Relaxed surfaces of Ca5V3O13 (P-1)

Miller indices refer to the conventional cell with roughly a = 9.8 Å, b = 9.7 Å, c = 6.9 Å, alpha = 90.7°, beta = 89.1°, gamma = 120.1°. A slab's termination, or an adsorbate's site, needn't be the most stable one. Unless it was free, the lattice is the bulk crystal's, which may come from another functional.

A (001) slab (20 Ca, 52 O and 12 V atoms), relaxed in r2SCAN+U with the first 48 atoms held:
84
Lattice="9.6079 0 0 4.6885 8.4455 0 0 0 28.9854" pbc="T T F"
O 6.554 0.561 9.39
O 2.412 2.055 9.483
Ca 4.847 2.332 9.774
Ca 9.672 5.77 9.8
O 12.108 6.046 10.092
O 7.965 7.541 10.185
O 9.011 2.443 10.376
O 4.906 8.196 10.532
O 4.283 4.117 11.212
O 8.033 4.896 11.312
Ca 12.232 8.233 11.341
Ca 5.955 6.162 11.399
Ca 1.33 1.819 11.541
O 6.521 2.388 11.502
V 8.034 3.18 11.536
V 2.936 5.115 11.465
O 3.866 1.3 11.708
V 8.493 8.035 11.721
O 11.161 4.204 11.908
O 10 7.208 11.916
O 13.032 6.316 12.583
O 7.28 7.532 12.809
O 8.821 2.919 13.011
Ca 5.009 2.719 13.172
Ca 9.623 5.21 13.314
O 5.811 5.011 13.475
O 7.352 0.398 13.677
O 1.599 1.613 13.903
O 4.631 0.722 14.57
O 3.47 3.726 14.578
O 10.765 6.63 14.778
V 10.827 8.34 14.765
Ca 3.694 6.11 14.946
V 2.088 2.814 15.021
V 6.598 4.75 14.95
O 8.11 5.542 14.984
Ca 8.676 1.767 15.087
Ca 7.088 8.142 15.145
O 6.599 3.033 15.174
O 10.348 3.813 15.274
O 4.806 8.179 15.954
O 5.62 5.486 16.11
O 6.666 0.389 16.302
O 2.524 1.884 16.394
Ca 4.959 2.16 16.686
Ca 9.784 5.598 16.712
O 12.22 5.874 17.004
O 8.077 7.369 17.096
Ca 5.197 2.809 6.529
O 5.589 5.151 6.567
O 6.958 1.031 6.717
O 1.269 1.683 7.116
O 3.348 3.758 7.518
O 4.433 0.872 7.703
O 10.915 6.904 7.688
V 6.016 0.124 7.82
V 6.52 5.063 7.991
O 7.919 5.992 7.968
V 1.912 2.927 8.077
Ca 3.532 6.088 8.06
Ca 8.588 1.908 8.228
O 6.622 3.329 8.279
Ca 6.881 8.321 8.389
O 10.232 3.934 8.453
O 14.204 8.327 9.064
O 5.508 5.721 9.189
O 9.124 2.208 17.296
O 5.116 8.048 17.422
O 4.4 3.995 18.034
Ca 12.439 8.053 18.097
O 8.009 4.6 18.207
Ca 6.044 6.022 18.258
Ca 1.491 1.842 18.426
V 3.111 5.003 18.409
O 6.712 1.937 18.517
V 8.111 2.866 18.494
V 8.616 7.806 18.666
O 3.716 1.025 18.798
O 10.198 7.058 18.784
O 11.284 4.171 18.968
O 3.754 6.247 19.37
O 7.673 6.898 19.769
O 9.042 2.779 19.918
Ca 9.434 5.12 19.958

A (001) slab with H added as an adsorbate (20 Ca, 1 H, 52 O and 12 V atoms, net moment 1 μB), relaxed in r2SCAN+U with the first 25 atoms held:
85
Lattice="9.6079 0 0 4.6885 8.4455 0 0 0 28.9854" pbc="T T F"
Ca 5.197 2.809 6.528
O 5.589 5.151 6.567
O 6.958 1.031 6.716
O 1.269 1.683 7.116
O 3.348 3.758 7.517
O 4.433 0.872 7.702
O 10.915 6.904 7.687
V 6.016 0.124 7.82
V 6.52 5.063 7.991
O 7.919 5.992 7.967
V 1.912 2.927 8.076
Ca 3.532 6.088 8.06
Ca 8.588 1.908 8.228
O 6.622 3.329 8.279
Ca 6.881 8.321 8.389
O 10.232 3.934 8.452
O 14.204 8.327 9.063
O 5.508 5.721 9.189
O 6.554 0.561 9.389
O 2.412 2.055 9.482
Ca 4.847 2.332 9.774
Ca 9.672 5.77 9.8
O 12.108 6.046 10.091
O 7.965 7.541 10.184
O 9.011 2.443 10.376
O 4.96 8.219 10.526
O 4.27 4.108 11.173
O 8.049 4.894 11.223
Ca 12.283 8.257 11.287
Ca 5.971 6.146 11.383
Ca 1.358 1.877 11.54
O 6.525 2.367 11.484
V 8.02 3.191 11.517
V 2.956 5.128 11.468
O 3.83 1.302 11.694
V 8.493 8.033 11.727
O 11.166 4.25 11.93
O 10.016 7.219 11.877
O 3.529 6.346 12.539
O 7.318 7.46 12.829
O 8.817 2.978 13.005
Ca 5.016 2.653 13.178
O 6.076 4.76 13.314
Ca 9.581 5.27 13.253
O 7.341 0.465 13.717
O 1.61 1.617 13.942
O 4.57 0.602 14.381
O 3.408 3.83 14.385
O 10.789 6.615 14.715
V 10.768 8.343 14.722
V 6.652 4.704 14.898
Ca 3.61 6.157 14.882
V 2.17 2.832 15.003
O 8.224 5.333 15.041
Ca 8.67 1.927 15.074
Ca 6.999 8.117 15.244
O 6.5 3.057 15.396
O 10.409 3.732 15.436
O 5.69 5.769 15.813
O 4.614 8.268 15.89
O 6.447 0.382 16.314
O 2.764 1.957 16.372
Ca 9.956 5.646 16.695
O 12.322 6.059 16.994
Ca 5.059 2.109 17.148
O 8.169 7.268 17.136
O 5.427 8.152 17.144
O 9.049 2.025 17.413
Ca 12.707 8.213 17.794
Ca 6.176 6.007 18.035
O 4.599 4.151 18.118
O 8.018 4.509 18.233
Ca 1.561 1.877 18.297
V 3.166 5.028 18.385
V 8.136 2.813 18.626
V 8.641 7.753 18.718
O 3.707 0.991 18.845
O 6.748 1.876 18.76
O 11.254 4.212 18.77
O 10.207 7.048 18.903
O 3.957 6.566 19.31
O 7.655 6.835 19.764
Ca 9.459 5.101 19.943
O 9.115 2.811 20.016
H 4.053 6.512 20.263
